Relaxed structures: Fm-3m KBr(110) on C2/m Na5NpO6(010)

2 cells of KBr(110) on 2 of Na5NpO6(010), with [001] along [101]; the film is strained by +1.2% and −0.7% in the plane and −0.4% along its normal. The learned potential PET-MAD placed the film on the substrate, for up to three pairs of terminations. DFT then relaxed up to 6 Å on each side of the interface, with the rest of the substrate held and the rest of the film rigid, and the same atoms of each slab alone.

The interface (16 Br, 16 K, 50 Na, 10 Np and 60 O atoms), relaxed in r2SCAN+rVV10:
152
Lattice="3.6824 5.3818 0 -7.6257 5.3818 0 0 0 56" pbc="T T F"
Na -0.989 2.691 7.298
Na -4.802 5.38 7.31
Na 0.852 5.38 7.31
Na -2.961 8.073 7.298
O -3.001 3.867 7.445
O -6.59 6.892 7.448
O -0.936 6.892 7.448
O -4.973 9.249 7.445
Na -0.008 0.007 8.839
O -2.135 1.515 8.841
Np -3.809 2.69 8.846
O 0.17 3.862 8.837
Na -1.979 5.389 8.839
O -4.107 6.897 8.841
Np -5.781 8.072 8.846
O -1.801 9.244 8.837
O 1.008 1.505 10.286
O -2.973 3.875 10.284
O -0.963 6.887 10.286
O -4.945 9.257 10.284
Na -4.802 5.379 10.488
Na 0.852 5.379 10.488
Na -0.984 2.692 10.598
Na -2.956 8.073 10.598
Na 0 0 12.005
Na -1.972 5.382 12.005
Na -3.813 2.691 12.113
Na 1.841 2.691 12.113
O -5.635 4.198 12.321
O 0.019 4.198 12.321
O -3.963 6.566 12.321
O 1.691 6.566 12.321
Na -0.986 2.691 13.759
O -3.164 4.235 13.759
O 2.49 4.235 13.759
Np -4.799 5.382 13.759
Np 0.855 5.382 13.759
O -6.434 6.529 13.759
O -0.78 6.529 13.759
Na -2.957 8.073 13.759
O -5.635 4.198 15.196
O 0.019 4.198 15.196
O -3.963 6.566 15.196
O 1.691 6.566 15.196
Na -3.813 2.691 15.404
Na 1.841 2.691 15.404
Na 0 0 15.512
Na -1.972 5.382 15.512
Na -0.986 2.691 16.936
Na -2.957 8.073 16.936
Na -4.799 5.382 17.043
Na 0.855 5.382 17.043
O 1.005 1.507 17.252
O -2.977 3.875 17.252
O -0.966 6.889 17.252
O -4.949 9.257 17.252
Na 0 0 18.689
O -2.178 1.544 18.689
Np -3.813 2.691 18.689
Np 1.841 2.691 18.689
O 0.206 3.838 18.689
Na -1.972 5.382 18.689
O -4.15 6.926 18.689
O -1.765 9.22 18.689
O 1.005 1.507 20.127
O -2.977 3.875 20.127
O -0.966 6.889 20.127
O -4.949 9.257 20.127
Na -4.799 5.382 20.335
Na 0.855 5.382 20.335
Na -0.986 2.691 20.443
Na -2.957 8.073 20.443
Na 0 0 21.866
Na -1.972 5.382 21.866
Na -3.813 2.691 21.974
Na 1.841 2.691 21.974
O -5.635 4.198 22.182
O 0.019 4.198 22.182
O -3.963 6.566 22.182
O 1.691 6.566 22.182
Na -0.986 2.691 23.62
O -3.164 4.235 23.62
O 2.49 4.235 23.62
Np -4.799 5.382 23.62
Np 0.855 5.382 23.62
O -6.434 6.529 23.62
O -0.78 6.529 23.62
Na -2.957 8.073 23.62
O -5.635 4.198 25.057
O 0.019 4.198 25.057
O -3.963 6.566 25.057
O 1.691 6.566 25.057
Na -3.813 2.691 25.266
Na 1.841 2.691 25.266
Na 0.001 0 25.39
Na -1.97 5.38 25.369
Na -0.978 2.689 26.803
Na -2.955 8.068 26.801
Na -4.789 5.387 26.918
Na 0.858 5.373 26.92
O 1.011 1.512 27.146
O -2.974 3.86 27.108
O -0.954 6.895 27.108
O -4.945 9.25 27.146
O -2.143 1.522 28.536
Na -1.962 5.377 28.529
O -1.784 9.234 28.53
Np -3.804 2.686 28.55
O 0.186 3.862 28.627
Na -7.596 5.363 28.619
O -4.118 6.902 28.618
Np -5.78 8.072 28.581
O -2.982 3.901 29.936
O -0.957 6.863 29.935
O -6.564 6.92 30.018
O -4.984 9.213 30.02
Na -1.006 2.571 30.17
Na -4.86 5.298 30.154
Na 0.98 5.451 30.171
Na -2.894 8.16 30.165
K -1.667 5.156 32.128
K -5.406 7.798 32.342
Br -2.339 1.663 32.588
Br -6.208 4.4 32.558
Br -2.866 6.023 34.847
K -0.645 0.466 34.948
K -4.451 3.152 34.896
Br 0.978 3.312 34.99
K -0.83 4.564 37.234
K -4.643 7.255 37.234
Br 1.011 7.255 37.234
Br -2.801 9.946 37.234
Br 1.077 3.219 39.539
Br -2.736 5.91 39.539
K 2.918 5.91 39.539
K -0.895 8.601 39.539
K -0.83 4.564 41.845
K -4.643 7.255 41.845
Br 1.011 7.255 41.845
Br -2.801 9.946 41.845
Br 1.077 3.219 44.15
Br -2.736 5.91 44.15
K 2.918 5.91 44.15
K -0.895 8.601 44.15
K -0.824 4.567 46.502
K -4.637 7.258 46.502
Br 1.012 7.263 46.466
Br -2.801 9.954 46.466
Br 1.081 3.215 48.723
Br -2.732 5.906 48.723
K 2.91 5.912 48.661
K -0.903 8.603 48.661

The strained slab of Fm-3m KBr(110) alone (16 Br and 16 K atoms), relaxed in r2SCAN+rVV10:
32
Lattice="3.6824 5.3818 0 -7.6257 5.3818 0 0 0 30.24" pbc="T T F"
Br -2.589 1.85 7.089
Br -6.403 4.532 7.084
K -0.764 4.551 7.149
K -4.58 7.231 7.152
K -0.681 0.504 9.309
K -4.502 3.193 9.316
Br 1.149 3.201 9.357
Br -2.667 5.888 9.354
Br -2.593 1.851 11.667
Br -6.406 4.542 11.667
K -0.752 4.542 11.667
K -4.565 7.233 11.667
K -0.687 0.506 13.973
K -4.5 3.197 13.973
Br 1.155 3.197 13.973
Br -2.658 5.888 13.973
Br -2.593 1.851 16.278
Br -6.406 4.542 16.278
K -0.752 4.542 16.278
K -4.565 7.233 16.278
K -0.687 0.506 18.584
K -4.5 3.197 18.584
Br 1.155 3.197 18.584
Br -2.658 5.888 18.584
Br -2.593 1.858 20.899
Br -6.405 4.55 20.899
K -0.746 4.545 20.935
K -4.559 7.236 20.935
K -0.695 0.508 23.095
K -4.507 3.199 23.095
Br 1.158 3.193 23.156
Br -2.654 5.884 23.156
